Relaxed point defects in PdV2O6 (C2/c)

Each is one defect in a periodic cell, named by the atoms that it adds and removes. Nearby atoms may have rearranged, and its site needn't be the most stable one. Unless it was free, the lattice is the bulk crystal's, which may come from another functional.

O in place of one V atom (O49Pd8V15, charge -3, atomic moments summing to 1.8 μB), loosely relaxed in r2SCAN:
72
Lattice="0.5827 -8.4375 -5.8871 -0.5827 -8.4375 5.8871 -9.5283 0 -5.6764" pbc="T T T"
Pd -9.02 -8.22 -10.055
O -5.642 -8.654 -8.301
V -7.501 -11.769 -7.366
O -7.902 -10.093 -7.277
O -5.797 -11.85 -7.065
Pd -9.353 -8.829 -7.118
O -7.96 -7.432 -7.135
O -5.58 -6.15 -7.06
V -6.286 -7.673 -7.025
O -8.421 -12.613 -6.346
O -3.048 -8.393 -6.109
O -8.101 -4.383 -5.892
O -5.936 -8.458 -5.433
O -7.041 -13.791 -4.49
O -3.416 -10.714 -4.464
V -2.763 -9.176 -4.523
O -1.127 -9.386 -4.362
O -3.184 -5.133 -4.415
V -7.651 -5.038 -4.353
Pd -4.683 -12.235 -4.318
O -8.369 -9.404 -4.295
O -0.796 -6.563 -4.312
Pd -4.599 -3.626 -4.298
O -5.805 -13.897 -4.213
O -6.19 -10.973 -4.183
Pd -9.632 -7.901 -4.188
O -8.121 -6.667 -4.204
O -5.969 -5.028 -4.166
V -1.507 -5.048 -4.244
O -8.432 -1.371 -4.248
O -7.826 -15.952 -4.104
V -6.69 -9.374 -4.128
O -5.937 -2.198 -4.141
V -6.85 -0.714 -4.099
O -3.331 -8.225 -3.128
O -8.402 -4.067 -3.128
O -1.2 -12.612 -2.708
O -8.493 -12.523 -2.748
O -1.254 -4.273 -2.653
O -6.265 -8.656 -2.577
V -2.879 -15.969 -1.578
V -2.882 -7.519 -1.556
O -3.358 -14.372 -1.528
O -3.515 -11.633 -1.492
O -3.424 -5.944 -1.471
O -3.618 -3.213 -1.452
O -1.22 -15.911 -1.424
Pd -4.863 -13.111 -1.383
V -7.986 -11.833 -1.382
O -8.591 -7.498 -1.358
O -1.224 -7.42 -1.375
O -1.344 -1.767 -1.435
V -1.849 -11.753 -1.289
O -1.265 -10.188 -1.341
Pd -9.962 -8.901 -1.269
O -6.248 -6.172 -1.276
Pd -4.949 -4.705 -1.335
V -1.944 -3.323 -1.336
O -6.261 -11.795 -1.196
O -8.526 -10.204 -1.218
V -6.921 -7.706 -1.196
O -3.581 -8.434 -0.204
O -1.525 -12.499 0.285
O -6.53 -8.483 0.295
O -1.516 -3.995 0.258
V -3.201 -9.175 1.375
O -3.723 -10.756 1.46
O -1.539 -9.254 1.542
O -3.785 -5.118 1.461
O -1.458 -6.471 1.576
V -2.12 -4.94 1.625
O -3.879 -8.241 2.723

O in place of one V atom (O49Pd8V15, charge -2, atomic moments summing to 0.9 μB), loosely relaxed in r2SCAN:
72
Lattice="0.5827 -8.4375 -5.8871 -0.5827 -8.4375 5.8871 -9.5283 0 -5.6764" pbc="T T T"
O -7.724 -9.301 -10.141
Pd -8.918 -7.75 -10.079
O -5.57 -8.7 -8.389
V -7.537 -11.87 -7.402
O -7.993 -10.205 -7.387
O -7.933 -7.528 -7.216
O -5.828 -11.914 -7.117
V -6.274 -7.752 -7.052
O -5.575 -6.24 -7.06
O -8.412 -12.739 -6.361
O -3.012 -8.4 -6.073
O -8.098 -4.554 -5.912
O -5.975 -8.533 -5.469
V -2.609 -9.169 -4.519
O -3.168 -5.103 -4.463
O -3.244 -10.741 -4.44
O -0.93 -9.112 -4.387
V -7.642 -5.181 -4.363
O -7.206 -13.954 -4.34
Pd -4.68 -12.238 -4.336
O -8.397 -9.486 -4.279
O -0.723 -6.311 -4.344
V -1.512 -4.842 -4.278
Pd -4.648 -3.754 -4.327
O -5.845 -13.955 -4.185
O -6.182 -11 -4.204
Pd -9.675 -7.985 -4.182
O -8.122 -6.806 -4.189
O -5.948 -5.215 -4.179
O -6.17 -2.506 -4.171
V -6.719 -9.42 -4.125
V -6.628 -0.899 -4.096
O -7.649 -15.223 -3.994
O -3.269 -8.222 -3.177
O -8.414 -4.199 -3.163
O -1.241 -12.628 -2.709
O -8.605 -12.484 -2.746
O -1.302 -4.099 -2.679
O -6.277 -8.736 -2.543
V -2.865 -15.974 -1.57
O -3.617 -11.639 -1.558
V -2.855 -7.513 -1.584
O -3.376 -14.387 -1.518
O -1.408 -10.103 -1.519
Pd 0.143 -8.87 -1.511
O -3.385 -5.931 -1.516
O -1.203 -15.872 -1.422
Pd -4.911 -13.156 -1.411
V -8.063 -11.88 -1.351
V -1.948 -11.683 -1.375
O -1.196 -7.402 -1.405
O -3.666 -3.196 -1.437
Pd -4.945 -4.736 -1.348
V -1.992 -3.264 -1.291
O -1.431 -1.687 -1.342
O -6.335 -11.861 -1.225
V -6.86 -7.786 -1.153
O -8.524 -7.564 -1.238
O -6.167 -6.278 -1.24
O -8.602 -10.266 -1.06
O -3.584 -8.395 -0.22
O -1.573 -12.275 0.251
O -1.536 -4.018 0.258
O -6.427 -8.531 0.417
O -3.915 -10.717 1.413
V -3.265 -9.177 1.354
O -1.608 -9.328 1.525
O -3.814 -5.145 1.453
O -1.471 -6.502 1.57
V -2.143 -4.973 1.624
O -3.878 -8.241 2.731
Pd -0.45 -8.904 4.474

O in place of one V atom (O49Pd8V15, charge -4, atomic moments summing to 0.8 μB), loosely relaxed in r2SCAN:
72
Lattice="0.5827 -8.4375 -5.8871 -0.5827 -8.4375 5.8871 -9.5283 0 -5.6764" pbc="T T T"
Pd -8.99 -8.269 -10.06
O -5.631 -8.674 -8.28
V -7.545 -11.752 -7.391
O -7.914 -10.072 -7.296
O -7.959 -7.416 -7.164
Pd -9.361 -8.805 -7.121
O -5.571 -6.149 -7.087
O -5.856 -11.869 -7.042
V -6.285 -7.668 -7.033
O -8.546 -12.571 -6.419
O -3.047 -8.381 -6.115
O -8.094 -4.411 -5.897
O -5.945 -8.43 -5.44
O -7.031 -13.555 -4.554
O -3.403 -10.689 -4.482
V -2.75 -9.169 -4.523
O -1.115 -9.395 -4.368
O -3.174 -5.185 -4.42
V -7.644 -5.056 -4.353
Pd -4.668 -12.272 -4.313
O -8.382 -9.439 -4.283
O -0.758 -6.572 -4.31
Pd -4.584 -3.656 -4.298
O -7.758 -16.02 -4.157
O -5.845 -13.839 -4.223
Pd -9.615 -7.922 -4.182
O -8.098 -6.69 -4.199
V -1.5 -5.073 -4.239
O -5.967 -5.047 -4.16
O -8.41 -1.421 -4.24
O -6.155 -10.896 -4.134
V -6.697 -9.336 -4.112
O -5.903 -2.225 -4.127
V -6.84 -0.722 -4.095
O -3.322 -8.22 -3.114
O -8.414 -4.073 -3.149
O -1.211 -12.593 -2.71
O -8.529 -12.532 -2.737
O -6.263 -8.606 -2.56
O -1.278 -4.29 -2.644
V -2.883 -15.968 -1.583
O -3.357 -14.369 -1.54
O -3.494 -11.631 -1.47
V -2.889 -7.512 -1.548
O -3.458 -5.945 -1.456
O -3.638 -3.212 -1.456
O -1.372 -1.758 -1.457
O -1.222 -15.902 -1.428
Pd -4.856 -13.106 -1.394
V -7.994 -11.839 -1.381
O -1.23 -7.389 -1.366
V -1.826 -11.746 -1.275
O -1.263 -10.171 -1.322
O -8.602 -7.514 -1.333
Pd -4.978 -4.698 -1.31
V -1.962 -3.32 -1.339
O -6.269 -11.802 -1.209
O -8.552 -10.221 -1.212
V -6.927 -7.704 -1.166
O -6.268 -6.163 -1.228
O -3.573 -8.445 -0.2
O -1.525 -3.986 0.244
O -1.533 -12.502 0.304
O -6.486 -8.538 0.275
V -3.201 -9.189 1.378
O -3.71 -10.775 1.466
O -1.54 -9.259 1.548
O -3.743 -5.181 1.461
O -1.391 -6.461 1.585
V -2.101 -4.95 1.625
O -3.882 -8.248 2.719
Pd -0.451 -8.905 4.412

Pd in place of one O atom (O47Pd9V16, charge +2), loosely relaxed in r2SCAN:
72
Lattice="0.5827 -8.4375 -5.8871 -0.5827 -8.4375 5.8871 -9.5283 0 -5.6764" pbc="T T T"
O -5.723 -8.499 -8.583
V -7.414 -11.891 -7.52
O -7.966 -10.305 -7.49
Pd -8.507 -6.548 -7.511
V -6.367 -7.497 -7.308
O -5.507 -6.103 -7.307
O -8.039 -4.601 -6.351
O -8.1 -12.804 -6.128
O -3.011 -8.418 -5.904
O -6.197 -8.22 -5.748
V -7.709 -5.095 -4.591
V -7.722 -13.379 -4.495
O -8.288 -6.669 -4.488
Pd -4.608 -12.093 -4.365
O -3.14 -10.799 -4.389
O -5.986 -10.688 -4.419
O -8.375 -9.432 -4.413
V -2.578 -9.228 -4.387
O -6.046 -5.161 -4.422
O -8.316 -0.839 -4.4
O -3.265 -13.539 -4.324
O -6.068 -13.434 -4.321
V -6.71 -9.194 -4.31
Pd 0.41 -7.918 -4.279
O -3.273 -5.1 -4.262
Pd -4.673 -3.723 -4.326
O -6.138 -2.418 -4.345
V -6.638 -0.825 -4.277
O -0.891 -9.389 -4.247
O -1.124 -6.705 -4.08
V -1.608 -5.081 -4.105
O -8.345 -14.899 -3.904
O -8.315 -12.256 -3.274
O -8.363 -4.158 -3.249
O -3.24 -8.42 -2.943
O -6.328 -8.475 -2.74
O -1.165 -12.718 -2.596
O -1.128 -4.353 -2.543
V -7.922 -11.799 -1.593
Pd 0.124 -8.982 -1.609
V -2.859 -15.991 -1.4
O -3.292 -14.363 -1.354
Pd -4.795 -13.097 -1.394
O -6.263 -11.761 -1.387
V -2.84 -7.628 -1.418
O -3.484 -6.096 -1.382
O -6.381 -6.046 -1.359
Pd -4.92 -4.738 -1.394
O -6.334 -3.351 -1.44
O -3.533 -3.337 -1.398
O -3.494 -11.652 -1.334
O -8.504 -10.272 -1.261
V -6.94 -7.619 -1.301
O -8.616 -7.507 -1.346
O -1.114 -7.477 -1.296
O -1.192 -15.972 -1.205
V -1.831 -11.907 -1.161
Pd -9.962 -8.952 -1.179
V -1.865 -3.425 -1.2
O -1.286 -1.858 -1.235
O -1.224 -10.365 -1.083
O -3.479 -8.512 -0.037
O -6.508 -8.356 0.27
O -1.461 -12.7 0.416
O -1.455 -4.195 0.358
Pd -0.195 -7.998 1.49
O -3.849 -10.783 1.618
V -3.194 -9.247 1.565
O -1.628 -6.641 1.682
V -2.172 -5.053 1.737
O -1.532 -9.421 1.774
O -3.853 -8.3 2.933

Pd in place of one O atom (O47Pd9V16, charge +1, atomic moments summing to 0.9 μB), loosely relaxed in r2SCAN:
72
Lattice="0.5827 -8.4375 -5.8871 -0.5827 -8.4375 5.8871 -9.5283 0 -5.6764" pbc="T T T"
O -5.772 -8.508 -8.555
V -7.355 -11.795 -7.507
O -7.861 -10.203 -7.424
Pd -8.465 -6.614 -7.267
V -6.343 -7.556 -7.19
O -5.485 -6.157 -7.229
O -8.066 -4.597 -6.275
O -8.059 -12.701 -6.143
O -2.972 -8.411 -5.928
O -6.11 -8.279 -5.618
V -7.706 -13.368 -4.533
V -7.707 -5.081 -4.527
O -3.272 -13.572 -4.387
Pd -4.62 -12.131 -4.358
O -3.168 -10.8 -4.411
V -2.588 -9.234 -4.392
O -8.287 -6.648 -4.355
O -6.041 -5.151 -4.376
O -6.165 -2.397 -4.353
O -8.351 -0.834 -4.428
O -8.368 -14.894 -4.258
O -6.047 -13.506 -4.308
O -6.029 -10.765 -4.331
O -8.364 -9.437 -4.335
Pd 0.389 -7.896 -4.303
O -3.286 -5.074 -4.283
Pd -4.69 -3.696 -4.332
V -6.68 -0.805 -4.254
O -0.91 -9.378 -4.194
V -6.696 -9.242 -4.225
O -1.139 -6.684 -4.093
V -1.618 -5.063 -4.128
O -8.344 -12.348 -3.225
O -8.341 -4.076 -3.231
O -3.266 -8.409 -2.974
O -1.184 -12.794 -2.654
O -6.292 -8.516 -2.659
O -1.145 -4.312 -2.575
V -7.942 -11.845 -1.57
Pd 0.145 -8.954 -1.536
V -2.834 -15.98 -1.42
O -3.255 -14.344 -1.362
Pd -4.8 -13.124 -1.387
O -6.285 -11.815 -1.368
O -3.528 -11.65 -1.398
V -2.862 -7.605 -1.445
O -8.599 -7.512 -1.374
O -3.477 -6.056 -1.424
O -6.364 -6.032 -1.364
Pd -4.91 -4.708 -1.406
O -6.271 -3.288 -1.428
O -3.532 -3.295 -1.42
O -1.169 -15.973 -1.256
O -8.502 -10.299 -1.276
V -6.926 -7.603 -1.267
O -1.167 -7.467 -1.297
V -1.868 -11.966 -1.221
O -1.199 -10.47 -1.203
Pd -9.94 -8.956 -1.203
V -1.867 -3.405 -1.223
O -1.272 -1.844 -1.248
O -3.528 -8.483 -0.063
O -6.521 -8.318 0.316
O -1.461 -4.195 0.324
O -1.477 -12.701 0.385
V -3.207 -9.219 1.526
Pd -0.19 -8.007 1.491
O -3.879 -10.746 1.577
O -1.645 -6.681 1.604
O -1.544 -9.428 1.695
V -2.181 -5.09 1.682
O -3.848 -8.283 2.912

Pd in place of one O atom (O47Pd9V16, charge +3, atomic moments summing to 1 μB), loosely relaxed in r2SCAN:
72
Lattice="0.5827 -8.4375 -5.8871 -0.5827 -8.4375 5.8871 -9.5283 0 -5.6764" pbc="T T T"
Pd -8.972 -8.151 -9.601
O -5.549 -8.643 -8.451
O -8 -7.493 -7.641
V -7.351 -11.756 -7.409
O -7.894 -10.175 -7.254
O -5.689 -6.131 -7.304
V -6.325 -7.661 -7.188
O -5.703 -11.768 -7.145
Pd -9.377 -8.87 -7.127
O -3.083 -8.479 -6.079
O -8.124 -12.593 -6.001
O -7.986 -4.392 -5.981
Pd -9.211 -14.957 -5.608
O -6.101 -8.296 -5.566
V -7.722 -13.372 -4.503
O -0.971 -9.396 -4.496
V -2.637 -9.265 -4.529
O -6.089 -13.544 -4.351
O -3.209 -10.843 -4.431
O -8.378 -9.415 -4.354
V -7.583 -5.094 -4.39
Pd -4.639 -12.164 -4.343
O -6.072 -10.79 -4.275
O -8.191 -6.65 -4.293
O -0.446 -6.423 -4.277
O -3.071 -5.157 -4.338
Pd -4.543 -3.821 -4.314
V -6.712 -9.252 -4.185
O -5.913 -5.246 -4.219
V -1.426 -4.949 -4.207
O -6.009 -2.543 -4.234
O -8.262 -1.148 -4.081
V -6.572 -0.977 -4.101
O -8.417 -12.691 -3.079
O -3.191 -8.337 -3.122
O -8.286 -4.146 -3.04
O -1.121 -4.21 -2.66
O -1.208 -12.64 -2.637
O -6.373 -8.53 -2.57
V -2.92 -16.047 -1.534
O -3.456 -14.469 -1.462
V -7.996 -11.899 -1.476
V -2.87 -7.62 -1.522
O -3.448 -6.055 -1.48
O -3.565 -3.315 -1.52
Pd -4.907 -13.149 -1.417
O -6.327 -11.775 -1.405
O -3.568 -11.694 -1.42
O -8.596 -10.34 -1.404
Pd -4.898 -4.744 -1.359
O -1.389 -1.777 -1.426
O -1.218 -15.939 -1.301
V -1.896 -11.734 -1.294
O -1.339 -10.146 -1.287
O -1.188 -7.44 -1.341
V -1.902 -3.363 -1.286
V -6.918 -7.669 -1.153
O -8.664 -7.432 -1.165
O -6.256 -6.154 -1.157
O -3.578 -8.51 -0.163
O -1.464 -12.469 0.294
O -1.507 -4.08 0.285
O -6.583 -8.462 0.393
V -3.196 -9.259 1.412
O -3.758 -10.836 1.482
Pd -0.154 -7.933 1.471
O -3.841 -5.135 1.502
O -1.527 -9.334 1.579
O -1.532 -6.524 1.647
V -2.168 -4.979 1.669
O -3.858 -8.323 2.777
Pd -0.477 -8.97 4.418

Pd in place of one O atom (O47Pd9V16, charge -1, atomic moments summing to 1 μB), loosely relaxed in r2SCAN:
72
Lattice="0.5827 -8.4375 -5.8871 -0.5827 -8.4375 5.8871 -9.5283 0 -5.6764" pbc="T T T"
Pd -9.062 -7.973 -10.184
O -5.713 -8.468 -8.611
Pd -8.349 -6.599 -7.808
V -7.356 -11.621 -7.28
O -7.789 -9.997 -7.296
V -6.35 -7.599 -7.223
O -5.682 -11.617 -7.131
Pd -9.364 -8.778 -7.148
O -5.497 -6.189 -7.147
O -2.967 -8.466 -5.996
O -8.071 -12.456 -5.871
O -8.087 -4.225 -5.829
O -6.152 -8.319 -5.614
O -8.203 -15.066 -4.772
V -7.689 -13.496 -4.475
O -8.293 -0.993 -4.523
O -3.309 -13.58 -4.374
O -3.194 -10.83 -4.401
V -2.589 -9.262 -4.433
O -3.271 -5.177 -4.35
O -6.027 -13.571 -4.254
Pd -4.658 -12.14 -4.301
O -8.355 -9.355 -4.263
O -1.009 -6.637 -4.282
O -8.329 -6.522 -4.265
V -7.685 -4.973 -4.271
Pd -4.622 -3.739 -4.291
O -6.055 -2.405 -4.251
V -6.643 -0.836 -4.281
O -6.086 -10.784 -4.225
O -0.933 -9.403 -4.229
V -6.687 -9.221 -4.188
O -6.01 -5.148 -4.193
V -1.598 -5.071 -4.194
O -3.262 -8.369 -3.052
O -8.409 -12.993 -2.875
O -8.334 -4.007 -2.929
O -1.201 -12.75 -2.66
O -6.202 -8.419 -2.672
O -1.181 -4.36 -2.6
O -8.579 -10.416 -1.567
V -2.837 -16.023 -1.474
O -8.59 -7.608 -1.508
V -2.913 -7.588 -1.494
O -3.276 -14.393 -1.415
Pd -4.813 -13.151 -1.356
V -7.988 -11.971 -1.432
O -3.546 -11.646 -1.418
O -1.25 -7.381 -1.357
O -3.576 -6.051 -1.445
O -3.556 -3.303 -1.441
O -1.168 -16 -1.32
O -6.32 -11.855 -1.318
O -1.203 -10.37 -1.254
Pd -9.959 -9.024 -1.313
V -6.933 -7.581 -1.286
O -6.474 -5.962 -1.288
Pd -4.975 -4.674 -1.348
V -1.892 -3.44 -1.256
O -1.319 -1.869 -1.306
V -1.872 -11.869 -1.246
O -3.533 -8.515 -0.104
O -6.504 -8.394 0.237
O -1.511 -4.185 0.316
O -1.495 -12.598 0.353
O -3.779 -10.819 1.527
V -3.189 -9.252 1.472
Pd -0.194 -7.929 1.488
O -1.52 -9.393 1.639
O -1.681 -6.647 1.615
V -2.22 -5.059 1.687
O -3.851 -8.331 2.85

Pd in place of one V atom (O48Pd9V15, charge -3), loosely relaxed in r2SCAN:
72
Lattice="0.5827 -8.4375 -5.8871 -0.5827 -8.4375 5.8871 -9.5283 0 -5.6764" pbc="T T T"
O -7.708 -9.289 -10.174
O -5.673 -8.338 -8.457
V -7.274 -11.65 -7.254
O -5.56 -11.654 -7.162
O -7.688 -9.974 -7.229
O -8.039 -7.345 -7.175
Pd -9.295 -8.885 -7.129
V -6.366 -7.588 -6.999
O -5.694 -6.071 -6.906
O -2.97 -8.497 -6.186
O -7.996 -12.509 -6.06
O -8.042 -4.107 -5.802
O -5.947 -8.381 -5.441
O -8.832 -15.008 -4.838
O -3.44 -10.676 -4.668
V -2.645 -9.235 -4.562
Pd 0.245 -8.047 -4.482
O -3.347 -5.193 -4.455
O -1.369 -6.89 -4.376
Pd -4.714 -12.139 -4.265
O -1.04 -9.645 -4.306
O -8.442 -6.446 -4.254
V -1.675 -5.232 -4.319
V -7.742 -4.912 -4.275
Pd -4.655 -3.727 -4.284
O -8.319 -9.248 -4.219
V -6.65 -9.219 -4.051
O -6.07 -5.102 -4.103
O -5.978 -2.264 -4.135
V -6.64 -0.726 -4.104
Pd -7.616 -13.863 -4.044
O -6.18 -10.811 -4.034
O -5.797 -13.581 -3.701
O -3.364 -8.441 -3.118
O -8.349 -3.932 -2.969
O -1.124 -12.852 -2.766
O -8.304 -12.559 -2.698
O -1.205 -4.522 -2.749
O -6.203 -8.406 -2.518
V -2.892 -16.078 -1.672
O -3.411 -14.487 -1.655
V -2.963 -7.7 -1.569
O -3.368 -11.713 -1.546
O -3.523 -6.126 -1.48
O -3.41 -3.329 -1.498
O -1.057 -1.992 -1.468
Pd -4.827 -13.129 -1.396
O -1.301 -7.634 -1.389
O -8.605 -7.415 -1.445
V -1.746 -3.514 -1.385
V -1.72 -11.949 -1.338
V -7.835 -11.728 -1.312
O -0.983 -10.449 -1.321
O -8.304 -10.083 -1.277
Pd -9.874 -8.927 -1.329
Pd -4.866 -4.682 -1.342
V -6.949 -7.522 -1.172
O -6.369 -5.953 -1.212
O -6.147 -11.717 -1.108
O -3.641 -8.654 -0.226
O -1.512 -12.81 0.215
O -1.398 -4.251 0.197
O -6.57 -8.205 0.425
V -3.185 -9.348 1.347
O -3.707 -10.936 1.428
O -3.813 -5.025 1.378
O -1.511 -9.424 1.507
Pd -0.226 -7.916 1.461
O -1.792 -6.744 1.464
V -2.168 -5.102 1.56
O -3.925 -8.465 2.684
O -1.805 -7.597 4.327

Pd in place of one V atom (O48Pd9V15, charge -2, atomic moments summing to 0.9 μB), loosely relaxed in r2SCAN:
72
Lattice="0.5827 -8.4375 -5.8871 -0.5827 -8.4375 5.8871 -9.5283 0 -5.6764" pbc="T T T"
O -7.695 -8.767 -10.081
O -5.532 -8.604 -8.344
V -7.338 -11.966 -7.268
O -8.013 -10.406 -7.152
Pd -9.333 -8.952 -7.155
O -7.867 -7.602 -7.163
V -6.208 -7.728 -6.95
O -5.535 -6.203 -6.922
O -7.895 -13.134 -6.191
O -3.003 -8.551 -6.218
O -8.045 -4.446 -5.691
O -5.903 -8.521 -5.382
O -3.252 -10.785 -4.579
V -2.617 -9.243 -4.591
O -1.697 -6.834 -4.47
Pd -4.662 -12.206 -4.355
O -0.951 -9.455 -4.423
Pd 0.065 -7.702 -4.427
V -1.437 -5.102 -4.392
O -3.084 -4.69 -4.447
O -9.662 -14.188 -4.3
Pd -7.814 -13.582 -4.27
Pd -4.684 -3.561 -4.304
O -5.931 -13.575 -4.158
O -8.352 -9.486 -4.207
Pd -9.633 -7.995 -4.178
V -7.543 -5.2 -4.215
O -6.344 -2.398 -4.185
O -6.139 -10.924 -4.08
O -8.041 -6.823 -4.133
O -5.855 -5.156 -4.092
V -6.667 -0.739 -4.051
V -6.679 -9.357 -4.021
O -3.323 -8.474 -3.132
O -8.317 -4.26 -2.97
O -1.204 -12.624 -2.839
O -1.102 -4.349 -2.773
O -8.17 -13.064 -2.418
O -6.232 -8.676 -2.433
V -2.8 -7.559 -1.7
O -3.337 -5.973 -1.706
V -2.814 -15.985 -1.566
O -3.587 -11.654 -1.613
O -3.514 -3.263 -1.642
O -3.307 -14.384 -1.478
O -1.349 -10.167 -1.467
O -1.125 -7.475 -1.533
V -1.841 -3.417 -1.472
O -1.267 -1.843 -1.534
V -1.908 -11.752 -1.445
Pd -4.833 -4.718 -1.438
Pd -4.838 -13.155 -1.317
O -8.558 -10.407 -1.257
Pd -9.905 -8.99 -1.254
O -6.229 -3.345 -1.26
V -7.899 -11.979 -1.18
O -8.492 -7.594 -1.187
O -6.169 -6.163 -1.246
V -6.819 -7.691 -1.089
O -6.215 -11.801 -1.007
O -3.539 -8.277 -0.265
O -1.51 -12.502 0.066
O -1.492 -4.116 0.128
O -6.39 -8.359 0.519
O -4.044 -10.489 1.348
V -3.235 -9.042 1.312
O -3.789 -5.166 1.35
O -1.584 -9.323 1.48
O -1.456 -6.551 1.513
V -2.13 -5.013 1.521
O -3.825 -8.111 2.695
O -1.725 -7.536 4.483

V in place of one O atom (O47Pd8V17, charge +1, atomic moments summing to 1.9 μB), loosely relaxed in r2SCAN:
72
Lattice="0.5827 -8.4375 -5.8871 -0.5827 -8.4375 5.8871 -9.5283 0 -5.6764" pbc="T T T"
O -7.56 -9.312 -10.056
Pd -8.594 -7.598 -9.934
O -5.467 -8.657 -8.366
O -7.908 -7.778 -7.409
V -7.52 -12.097 -7.242
O -8.3 -10.618 -7.196
V -6.261 -7.764 -7.058
O -5.811 -6.142 -7.1
O -5.873 -11.942 -6.988
V -9.269 -14.864 -6.243
O -3.129 -8.488 -6.097
O -8.212 -13.262 -5.977
O -8.027 -4.448 -5.804
O -5.973 -8.525 -5.48
V -2.727 -9.213 -4.475
O -2.902 -5.039 -4.526
O -6.093 -13.737 -4.254
Pd -4.67 -12.269 -4.289
O -3.304 -10.816 -4.343
O -8.379 -9.495 -4.34
O -1.102 -9.154 -4.349
O -8.011 -6.814 -4.274
V -7.491 -5.217 -4.318
Pd -4.505 -3.772 -4.34
V -7.758 -13.767 -4.156
O -6.177 -11.002 -4.208
Pd -9.613 -7.962 -4.222
O -5.809 -5.261 -4.168
V -6.71 -9.421 -4.134
O -6.063 -2.594 -4.103
V -6.482 -0.96 -4.055
O -3.374 -8.175 -3.157
O -8.443 -12.782 -2.862
O -8.301 -4.426 -2.924
O -1.164 -3.972 -2.731
O -1.202 -12.645 -2.615
O -6.31 -8.745 -2.523
O -1.637 -9.965 -1.623
Pd 0.067 -8.988 -1.616
V -2.796 -7.459 -1.642
O -1.101 -7.39 -1.625
O -3.271 -5.842 -1.583
V -2.974 -16.041 -1.523
O -3.629 -14.527 -1.503
O -3.654 -11.745 -1.491
O -3.708 -3.183 -1.523
V -1.998 -11.596 -1.416
Pd -4.882 -4.733 -1.356
Pd -5.013 -13.174 -1.346
V -8.03 -11.962 -1.332
O -8.657 -10.43 -1.331
V -2.033 -3.258 -1.297
O -1.586 -1.662 -1.312
O -1.267 -15.752 -1.244
O -6.355 -11.762 -1.222
O -8.489 -7.47 -1.209
O -6.031 -6.31 -1.219
V -6.766 -7.785 -1.134
O -3.481 -8.255 -0.206
O -1.451 -12.007 0.231
O -1.588 -3.993 0.273
O -6.371 -8.537 0.427
O -0.655 -14.337 1.22
O -3.858 -10.666 1.343
V -3.196 -9.127 1.327
O -1.537 -9.29 1.523
O -3.795 -5.175 1.528
V -1.874 -13.083 1.558
O -1.381 -6.453 1.622
V -2.13 -4.955 1.656
O -3.812 -8.252 2.74
Pd -0.502 -8.957 4.491

V in place of one O atom (O47Pd8V17, charge +3, atomic moments summing to 1.8 μB), loosely relaxed in r2SCAN:
72
Lattice="0.5827 -8.4375 -5.8871 -0.5827 -8.4375 5.8871 -9.5283 0 -5.6764" pbc="T T T"
O -7.542 -9.269 -10.046
Pd -8.571 -7.565 -9.857
O -5.44 -8.654 -8.379
O -7.923 -7.808 -7.487
V -7.516 -12.112 -7.257
O -8.316 -10.655 -7.183
O -5.864 -6.109 -7.225
V -6.277 -7.741 -7.104
O -5.873 -11.95 -6.985
V -9.311 -14.875 -6.15
O -3.091 -8.534 -6.11
O -8.214 -13.334 -5.94
O -8.016 -4.425 -5.871
O -5.983 -8.439 -5.512
V -2.667 -9.228 -4.465
O -2.939 -5.007 -4.486
V -7.501 -5.197 -4.351
Pd -4.629 -12.221 -4.281
O -3.181 -10.858 -4.346
O -8.363 -9.476 -4.347
O -1.043 -9.096 -4.338
O -8.03 -6.786 -4.312
Pd -4.523 -3.763 -4.334
V -7.758 -13.759 -4.163
O -6.115 -13.622 -4.215
O -6.098 -10.908 -4.221
V -6.694 -9.355 -4.161
Pd -9.619 -7.952 -4.246
O -5.825 -5.253 -4.199
O -6.08 -2.582 -4.151
V -6.463 -0.946 -4.064
O -3.37 -8.23 -3.163
O -8.425 -12.733 -2.95
O -8.298 -4.415 -2.94
O -1.132 -4.006 -2.689
O -1.204 -12.695 -2.58
O -6.33 -8.685 -2.522
O -1.644 -9.997 -1.611
Pd 0.056 -9.02 -1.615
V -2.807 -7.512 -1.633
O -1.113 -7.424 -1.623
O -3.316 -5.907 -1.571
V -2.975 -16.067 -1.517
O -3.627 -14.554 -1.452
O -3.658 -11.771 -1.463
O -3.637 -3.244 -1.491
Pd -5.021 -13.187 -1.362
V -8.043 -11.918 -1.364
V -2.001 -11.626 -1.397
O -1.194 -15.802 -1.26
O -6.378 -11.762 -1.283
O -8.695 -10.377 -1.32
Pd -4.895 -4.751 -1.346
V -1.973 -3.27 -1.268
O -1.504 -1.651 -1.319
O -8.591 -7.491 -1.197
O -6.132 -6.268 -1.202
V -6.812 -7.768 -1.14
O -3.486 -8.315 -0.194
O -1.465 -12.021 0.272
O -1.542 -4.016 0.269
O -6.385 -8.505 0.4
O -0.733 -14.384 1.223
V -3.187 -9.145 1.345
O -3.853 -10.68 1.399
O -3.801 -5.173 1.536
V -1.909 -13.081 1.588
O -1.53 -9.288 1.561
O -1.405 -6.463 1.604
V -2.132 -4.961 1.672
O -3.825 -8.249 2.766
Pd -0.505 -8.957 4.489
